Relaxed structures: I-43m Li3NbO4(110) on Pn-3m Cu2O(110)

1 cell of Li3NbO4(110) on 2 of Cu2O(110), with [1-1-1] along [1-11]; the film is strained by +1.4% and +1.4% in the plane and −0.6% along its normal. The learned potential PET-MAD placed the film on the substrate, for up to three pairs of terminations. DFT then relaxed up to 6 Å on each side of the interface, with the rest of the substrate held and the rest of the film rigid, and the same atoms of each slab alone.

The interface (64 Cu, 36 Li, 12 Nb and 80 O atoms), relaxed in r2SCAN+rVV10:
192
Lattice="4.2398 5.996 0 -4.2398 5.996 0 0 0 56" pbc="T T F"
Cu 1.817 3.002 7.507
Cu 1.818 8.998 7.507
O 0.049 3.002 8.16
O -1.995 6.001 8.189
O 2.245 6.001 8.189
O 0.049 8.998 8.16
Cu -0.877 1.411 8.318
Cu -0.875 4.595 8.322
Cu -0.877 7.407 8.318
Cu -0.875 10.591 8.322
Cu -3.097 6.001 9.636
Cu 1.143 6.001 9.636
Cu 0.923 2.997 9.823
Cu 0.923 8.993 9.823
O -4.189 6.001 11.136
O 0.05 6.001 11.136
Cu -1 1.518 11.179
O -2.087 3.004 11.203
Cu -0.996 4.486 11.174
Cu -1 7.514 11.179
O -2.087 9 11.203
Cu -0.996 10.482 11.174
Cu 1.06 2.998 12.658
Cu -3.18 5.996 12.658
Cu 1.06 5.996 12.658
Cu 1.06 8.994 12.658
Cu -1.06 1.499 14.157
O 0 2.998 14.157
Cu -1.06 4.497 14.157
Cu 3.18 4.497 14.157
O -2.12 5.996 14.157
O 2.12 5.996 14.157
Cu -1.06 7.495 14.157
O 0 8.994 14.157
Cu 1.06 2.998 15.656
Cu -3.18 5.996 15.656
Cu 1.06 5.996 15.656
Cu 1.06 8.994 15.656
O 0 0 17.155
Cu -1.06 1.499 17.155
O -2.12 2.998 17.155
O 2.12 2.998 17.155
Cu -1.06 4.497 17.155
Cu 3.18 4.497 17.155
O 0 5.996 17.155
Cu -1.06 7.495 17.155
Cu 1.06 2.998 18.654
Cu -3.18 5.996 18.654
Cu 1.06 5.996 18.654
Cu 1.06 8.994 18.654
Cu -1.06 1.499 20.153
O 0 2.998 20.153
Cu -1.06 4.497 20.153
Cu 3.18 4.497 20.153
O -2.12 5.996 20.153
O 2.12 5.996 20.153
Cu -1.06 7.495 20.153
O 0 8.994 20.153
Cu 1.06 2.998 21.652
Cu -3.18 5.996 21.652
Cu 1.06 5.996 21.652
Cu 1.06 8.994 21.652
O 0 0 23.151
Cu -1.06 1.499 23.151
O -2.12 2.998 23.151
O 2.12 2.998 23.151
Cu -1.06 4.497 23.151
Cu 3.18 4.497 23.151
O 0 5.996 23.151
Cu -1.06 7.495 23.151
Cu 1.06 2.998 24.65
Cu -3.18 5.996 24.65
Cu 1.06 5.996 24.65
Cu 1.06 8.994 24.65
Cu -0.986 1.496 26.056
Cu -0.945 4.494 26.1
Cu 3.116 4.528 26.097
O -2.084 5.966 26.119
Cu -1.082 7.495 26.122
O -0.072 9.019 26.099
O 0.134 2.982 26.212
O 2.078 6.042 26.171
Cu 1.243 9.049 27.38
Cu -3.301 5.811 27.51
Cu 1.034 6.126 27.712
Cu 1 2.918 27.88
Cu -0.919 1.353 28.625
O -1.71 3.054 28.674
Cu -0.909 4.736 28.714
O 3.966 5.63 28.937
Cu 2.856 4.181 29.216
O 0.083 6.264 29.322
Cu -1.311 7.5 29.299
O 1.682 2.819 29.636
Cu 1.166 7.915 29.661
Cu -3.085 5.415 30.055
Li 0.398 2.106 31.041
Li 0.182 5.54 31.101
O -1.712 5.162 31.23
O 2.557 8.112 31.202
Nb -1.605 3.597 32.29
O 0.299 3.671 32.429
Li 2.306 3.663 32.629
Li -1.745 6.546 32.611
O -3.779 6.646 32.591
O 0.43 6.697 32.614
Li 2.499 6.751 32.569
O 0.513 9.655 32.669
O 2.631 5.146 33.871
Nb 0.259 7.995 33.941
O -1.624 8.186 33.898
Nb 0.282 11.342 33.914
Li 0.543 2.185 33.972
O -1.821 5.03 33.971
Li 0.53 5.143 33.952
O 2.426 8.291 33.958
O 0.512 9.662 35.312
O 0.273 3.672 35.385
Li 2.343 3.682 35.373
O -3.833 6.548 35.373
O 0.408 6.79 35.387
Nb -1.604 3.681 35.624
Li 2.494 6.6 35.567
Li -1.758 6.742 35.577
Li 0.433 2.047 36.805
O -1.743 5.107 36.827
Li 0.436 5.312 36.808
O 2.498 8.241 36.824
O 2.495 5.11 36.97
Li 0.432 8.042 36.992
O -1.741 8.24 36.973
Li 0.434 11.307 36.986
Li -1.765 6.593 38.238
Li 2.485 6.762 38.231
Nb -1.591 9.674 38.177
O 0.411 0.775 38.426
Li -1.895 3.685 38.422
O 0.422 6.587 38.426
O 0.279 9.673 38.39
O 0.503 3.686 38.493
Nb 0.26 2.005 39.838
O 2.416 5.025 39.837
O -1.608 5.159 39.837
Nb 0.265 5.355 39.837
Li 0.558 8.209 39.834
O 2.629 8.206 39.837
O -1.842 8.315 39.838
Li 0.552 11.132 39.836
Li -1.897 3.685 41.248
O 0.504 3.686 41.179
O 0.421 6.586 41.248
O 0.409 0.775 41.251
O 0.281 9.673 41.283
Li -1.766 6.594 41.431
Li 2.484 6.761 41.439
Nb -1.589 9.673 41.496
O 2.497 5.108 42.704
Li 0.433 8.043 42.682
O -1.742 8.241 42.701
Li 0.435 11.308 42.685
O -1.744 5.11 42.848
Li 0.432 2.046 42.869
Li 0.434 5.311 42.863
O 2.499 8.24 42.851
Nb -1.599 3.678 44.061
Li 2.478 6.606 44.088
Li -1.758 6.748 44.084
O 0.28 3.677 44.281
Li 2.351 3.679 44.266
O -3.834 6.564 44.272
O 0.402 6.787 44.271
O 0.501 9.673 44.355
Li 0.486 2.216 45.679
O -1.832 5.041 45.705
Li 0.484 5.137 45.681
Nb 0.275 7.995 45.71
O 2.406 8.306 45.706
Nb 0.276 11.349 45.709
O 2.625 5.163 45.756
O -1.616 8.188 45.754
Li 2.206 3.676 46.859
O 0.458 0.65 47.036
O 0.454 6.7 47.036
O 0.515 9.671 47.018
Li -1.758 6.506 47.066
Li 2.482 6.839 47.065
O 0.316 3.676 47.284
Nb -1.704 3.673 47.516
Li 0.209 1.966 48.299
Li 0.208 5.38 48.298
O -1.612 5.185 48.528
O 2.628 8.158 48.528

The strained slab of I-43m Li3NbO4(110) alone (36 Li, 12 Nb and 48 O atoms), relaxed in r2SCAN+rVV10:
96
Lattice="4.2398 5.996 0 -4.2398 5.996 0 0 0 30.72" pbc="T T F"
O -1.579 5.189 6.671
O 2.661 8.166 6.671
Li 0.248 1.971 6.869
Li 0.249 5.389 6.87
Nb -1.659 3.68 7.685
O 0.351 3.68 7.914
Li -1.714 6.527 8.123
Li 2.524 6.83 8.123
O -3.744 6.652 8.153
O 0.494 6.706 8.154
O 0.555 9.677 8.177
Li 2.256 3.681 8.316
O 2.667 5.164 9.434
O -1.573 8.195 9.436
Li 0.521 2.212 9.507
O -1.79 5.05 9.49
Li 0.518 5.149 9.508
Nb 0.318 8.003 9.478
O 2.449 8.307 9.49
Nb 0.319 11.351 9.477
O 0.538 9.678 10.839
O 0.313 3.681 10.912
Li 2.385 3.682 10.922
O -3.8 6.563 10.919
O 0.438 6.796 10.92
Nb -1.565 3.681 11.135
Li 2.519 6.608 11.095
Li -1.719 6.752 11.098
Li 0.468 2.051 12.328
O -1.708 5.111 12.35
Li 0.47 5.316 12.331
O 2.533 8.245 12.347
O 2.53 5.114 12.493
Li 0.467 8.046 12.515
O -1.706 8.244 12.496
Li 0.469 11.311 12.508
Nb -1.556 9.678 13.7
Li -1.73 6.597 13.761
Li 2.52 6.766 13.754
O 0.446 0.778 13.949
Li -1.86 3.689 13.945
O 0.457 6.59 13.949
O 0.314 9.677 13.913
O 0.538 3.69 14.017
Nb 0.295 2.009 15.361
O 2.451 5.029 15.36
O -1.573 5.163 15.36
Nb 0.3 5.359 15.36
Li 0.593 8.213 15.357
O 2.664 8.21 15.36
O -1.807 8.319 15.361
Li 0.587 11.136 15.359
O 0.539 3.69 16.702
O 0.444 0.779 16.774
Li -1.862 3.689 16.771
O 0.456 6.59 16.771
O 0.316 9.677 16.806
Li -1.731 6.598 16.954
Li 2.519 6.764 16.962
Nb -1.554 9.677 17.019
O 2.532 5.111 18.227
Li 0.468 8.047 18.205
O -1.707 8.245 18.224
Li 0.471 11.312 18.208
Li 0.467 2.05 18.392
O -1.709 5.114 18.371
Li 0.469 5.315 18.386
O 2.534 8.244 18.374
Nb -1.564 3.682 19.584
Li 2.513 6.609 19.611
Li -1.723 6.752 19.607
O 0.315 3.681 19.804
Li 2.386 3.682 19.789
O -3.799 6.567 19.795
O 0.437 6.791 19.794
O 0.536 9.677 19.878
Li 0.521 2.22 21.202
O -1.797 5.045 21.228
Li 0.519 5.141 21.204
Nb 0.309 7.999 21.233
O 2.441 8.31 21.229
Nb 0.311 11.353 21.232
O 2.66 5.167 21.279
O -1.581 8.192 21.277
Li 2.241 3.68 22.382
O 0.55 9.675 22.541
Li -1.723 6.51 22.588
O -3.747 6.65 22.559
O 0.489 6.703 22.559
Li 2.517 6.843 22.588
O 0.351 3.68 22.807
Nb -1.669 3.677 23.039
Li 0.244 1.97 23.822
Li 0.243 5.384 23.822
O -1.577 5.189 24.051
O 2.663 8.162 24.051

The interface (64 Cu, 36 Li, 12 Nb and 80 O atoms), relaxed in r2SCAN+rVV10:
192
Lattice="4.2398 5.996 0 -4.2398 5.996 0 0 0 56" pbc="T T F"
Cu 1.817 3.002 7.312
Cu 1.818 8.998 7.312
O 0.049 3.002 7.965
O -1.995 6.001 7.994
O 2.245 6.001 7.994
O 0.049 8.998 7.965
Cu -0.877 1.411 8.123
Cu -0.875 4.595 8.127
Cu -0.877 7.407 8.123
Cu -0.875 10.591 8.127
Cu -3.097 6.001 9.441
Cu 1.143 6.001 9.441
Cu 0.923 2.997 9.628
Cu 0.923 8.993 9.628
O -4.189 6.001 10.941
O 0.05 6.001 10.941
Cu -1 1.518 10.984
O -2.087 3.004 11.008
Cu -0.996 4.486 10.979
Cu -1 7.514 10.984
O -2.087 9 11.008
Cu -0.996 10.482 10.979
Cu 1.06 2.998 12.463
Cu -3.18 5.996 12.463
Cu 1.06 5.996 12.463
Cu 1.06 8.994 12.463
Cu -1.06 1.499 13.962
O 0 2.998 13.962
Cu -1.06 4.497 13.962
Cu 3.18 4.497 13.962
O -2.12 5.996 13.962
O 2.12 5.996 13.962
Cu -1.06 7.495 13.962
O 0 8.994 13.962
Cu 1.06 2.998 15.461
Cu -3.18 5.996 15.461
Cu 1.06 5.996 15.461
Cu 1.06 8.994 15.461
O 0 0 16.96
Cu -1.06 1.499 16.96
O -2.12 2.998 16.96
O 2.12 2.998 16.96
Cu -1.06 4.497 16.96
Cu 3.18 4.497 16.96
O 0 5.996 16.96
Cu -1.06 7.495 16.96
Cu 1.06 2.998 18.459
Cu -3.18 5.996 18.459
Cu 1.06 5.996 18.459
Cu 1.06 8.994 18.459
Cu -1.06 1.499 19.958
O 0 2.998 19.958
Cu -1.06 4.497 19.958
Cu 3.18 4.497 19.958
O -2.12 5.996 19.958
O 2.12 5.996 19.958
Cu -1.06 7.495 19.958
O 0 8.994 19.958
Cu 1.06 2.998 21.457
Cu -3.18 5.996 21.457
Cu 1.06 5.996 21.457
Cu 1.06 8.994 21.457
O 0 0 22.956
Cu -1.06 1.499 22.956
O -2.12 2.998 22.956
O 2.12 2.998 22.956
Cu -1.06 4.497 22.956
Cu 3.18 4.497 22.956
O 0 5.996 22.956
Cu -1.06 7.495 22.956
Cu 1.06 2.998 24.455
Cu -3.18 5.996 24.455
Cu 1.06 5.996 24.455
Cu 1.06 8.994 24.455
O 2.309 6.016 25.804
Cu -0.917 1.565 25.919
Cu -1.094 4.538 25.877
Cu -1.183 7.443 25.893
O -0.041 8.891 25.919
Cu -1.004 10.443 25.893
O 0.099 3.108 26.01
O -2.283 5.972 26.051
Cu 1.112 6.145 27.184
Cu 1.216 8.952 27.262
Cu -3.308 6.062 27.636
Cu 1.015 3.1 27.651
O -0.292 6.328 28.367
Cu -0.961 4.625 28.486
Cu 3.191 7.405 28.622
O -1.872 3.05 28.688
Cu -1.328 7.786 28.785
Cu 2.86 4.652 28.962
O 1.853 3.162 29.323
O 4.185 5.955 29.291
Cu 1.043 10.3 29.422
Cu 0.787 6.409 29.809
Li 3.578 6.332 31.173
Li -0.62 9.351 31.207
O 1.33 9.529 31.261
O 1.68 6.576 31.352
Nb 1.742 8.149 32.404
O -0.651 2.088 32.611
Li -2.659 4.97 32.591
Li 1.347 5.208 32.641
O -0.567 10.996 32.601
O -0.626 5.214 32.747
O -0.59 8.177 32.731
Li 1.262 2.184 32.807
O 1.589 3.682 34.022
Nb -0.776 6.512 34.017
O -2.666 6.7 34.027
O 1.426 9.511 34.027
Li -0.438 0.683 34.083
Li -0.489 3.682 34.052
O 1.367 6.822 34.064
Nb -0.762 9.835 34.066
O -0.512 8.24 35.412
O -0.595 11.105 35.447
O -0.746 2.197 35.505
Li 1.3 2.198 35.49
O -0.628 5.332 35.502
Li 1.424 5.14 35.654
Li -2.751 5.3 35.679
Nb 1.622 8.199 35.722
Li -0.589 3.84 36.907
Li 3.648 6.571 36.904
O 1.474 6.769 36.923
O 1.473 9.632 36.926
O 1.471 3.638 37.069
Li -0.592 6.57 37.091
O -2.765 6.768 37.072
Li -0.59 9.836 37.084
Li -2.789 5.121 38.337
Li 1.461 5.29 38.33
Nb -2.615 8.202 38.276
O -0.602 5.115 38.526
O 3.627 5.299 38.525
O -0.745 8.201 38.489
Li 1.321 8.209 38.521
O -0.521 2.214 38.593
O 1.392 3.553 39.936
Nb -0.759 3.883 39.936
Nb 3.476 6.529 39.937
Li -0.467 6.737 39.933
O 1.605 6.734 39.936
O -2.866 6.843 39.937
Li -0.472 9.66 39.935
O 1.608 9.683 39.936
O -0.52 2.214 41.278
O -0.603 5.114 41.347
O 3.624 5.299 41.35
Li 1.319 8.209 41.347
O -0.743 8.201 41.382
Li -2.791 5.122 41.53
Li 1.46 5.289 41.538
Nb -2.614 8.202 41.595
O 1.473 3.636 42.803
Li -0.592 6.571 42.782
O -2.766 6.769 42.8
Li -0.589 9.836 42.784
O 1.471 9.634 42.947
Li -0.59 3.84 42.962
Li 3.648 6.57 42.968
O 1.475 6.768 42.95
Li 1.41 5.164 44.227
Li -2.749 5.301 44.172
Nb 1.628 8.204 44.158
O -0.64 5.321 44.349
O -0.738 2.196 44.356
Li 1.321 2.212 44.359
O -0.592 11.118 44.424
O -0.523 8.246 44.458
Li -0.428 0.707 45.715
Nb -0.785 6.49 45.829
O -2.662 6.724 45.782
O 1.336 6.776 45.787
O 1.426 9.48 45.83
Nb -0.729 9.829 45.78
Li -0.577 3.616 45.857
O 1.617 3.693 45.881
Li 1.201 2.171 46.941
O -0.67 5.189 47.107
Li 1.275 5.209 47.226
O -0.551 8.156 47.168
O -0.662 1.993 47.255
Li -2.586 4.811 47.32
O -0.466 10.949 47.285
Nb 1.683 8.019 47.561
Li 3.533 6.403 48.359
Li -0.392 9.495 48.532
O 1.699 6.504 48.577
O 1.411 9.433 48.685

The strained slab of I-43m Li3NbO4(110) alone (36 Li, 12 Nb and 48 O atoms), relaxed in r2SCAN+rVV10:
96
Lattice="4.2398 5.996 0 -4.2398 5.996 0 0 0 30.72" pbc="T T F"
O 1.449 9.449 6.614
O 1.715 6.53 6.719
Li -0.36 9.505 6.738
Li 3.552 6.415 6.918
Nb 1.721 8.041 7.74
O -0.628 2.001 8.035
Li -2.559 4.844 7.966
Li 1.317 5.201 8.046
O -0.45 10.954 8.003
O -0.521 8.166 8.122
O -0.623 5.193 8.183
Li 1.252 2.174 8.328
Li -0.535 3.637 9.442
O 1.648 3.689 9.421
Nb -0.744 6.496 9.456
O -2.625 6.727 9.5
O 1.371 6.784 9.51
O 1.46 9.491 9.463
Nb -0.698 9.825 9.507
Li -0.392 0.703 9.564
O -0.495 8.25 10.833
O -0.708 2.196 10.933
Li 1.351 2.214 10.93
O -0.611 5.328 10.939
O -0.561 11.115 10.864
Li 1.448 5.16 11.054
Li -2.714 5.305 11.11
Nb 1.66 8.206 11.136
Li -0.559 3.845 12.33
Li 3.678 6.576 12.327
O 1.504 6.774 12.346
O 1.502 9.636 12.349
O 1.501 3.643 12.493
Li -0.562 6.575 12.514
O -2.735 6.773 12.496
Li -0.56 9.841 12.508
Nb -2.585 8.207 13.699
Li -2.759 5.126 13.76
Li 1.491 5.295 13.753
O -0.572 5.12 13.949
O 3.657 5.304 13.948
O -0.715 8.206 13.912
Li 1.351 8.214 13.944
O -0.491 2.219 14.016
O 1.421 3.558 15.359
O -2.602 3.692 15.359
Nb -0.73 3.888 15.359
Nb 3.505 6.534 15.36
Li -0.437 6.742 15.356
O 1.634 6.739 15.359
O -2.836 6.848 15.36
Li -0.443 9.665 15.358
O -0.491 2.219 16.701
O -0.574 5.119 16.77
O 3.654 5.304 16.773
O -0.713 8.206 16.805
Li 1.349 8.214 16.77
Li -2.761 5.127 16.953
Li 1.489 5.293 16.961
Nb -2.584 8.207 17.018
O 1.502 3.641 18.226
Li -0.562 6.576 18.205
O -2.736 6.774 18.223
Li -0.559 9.841 18.207
Li -0.56 3.845 18.385
Li 3.678 6.575 18.392
O 1.505 6.773 18.373
O 1.501 9.639 18.37
Li 1.44 5.169 19.65
Li -2.719 5.306 19.595
Nb 1.658 8.209 19.581
O -0.708 2.201 19.779
Li 1.351 2.217 19.782
O -0.611 5.326 19.772
O -0.562 11.123 19.847
O -0.493 8.251 19.881
Li -0.398 0.712 21.139
O -2.632 6.729 21.205
O 1.366 6.781 21.21
Nb -0.699 9.834 21.203
Li -0.547 3.621 21.28
O 1.646 3.698 21.304
Nb -0.755 6.495 21.252
O 1.456 9.485 21.253
Li 1.231 2.176 22.364
O -0.64 5.194 22.53
Li 1.305 5.214 22.649
O -0.521 8.161 22.591
O -0.633 1.998 22.679
Li -2.556 4.816 22.743
O -0.437 10.954 22.708
Nb 1.713 8.024 22.985
Li 3.563 6.408 23.782
O 1.729 6.509 24
Li -0.362 9.5 23.955
O 1.441 9.438 24.108
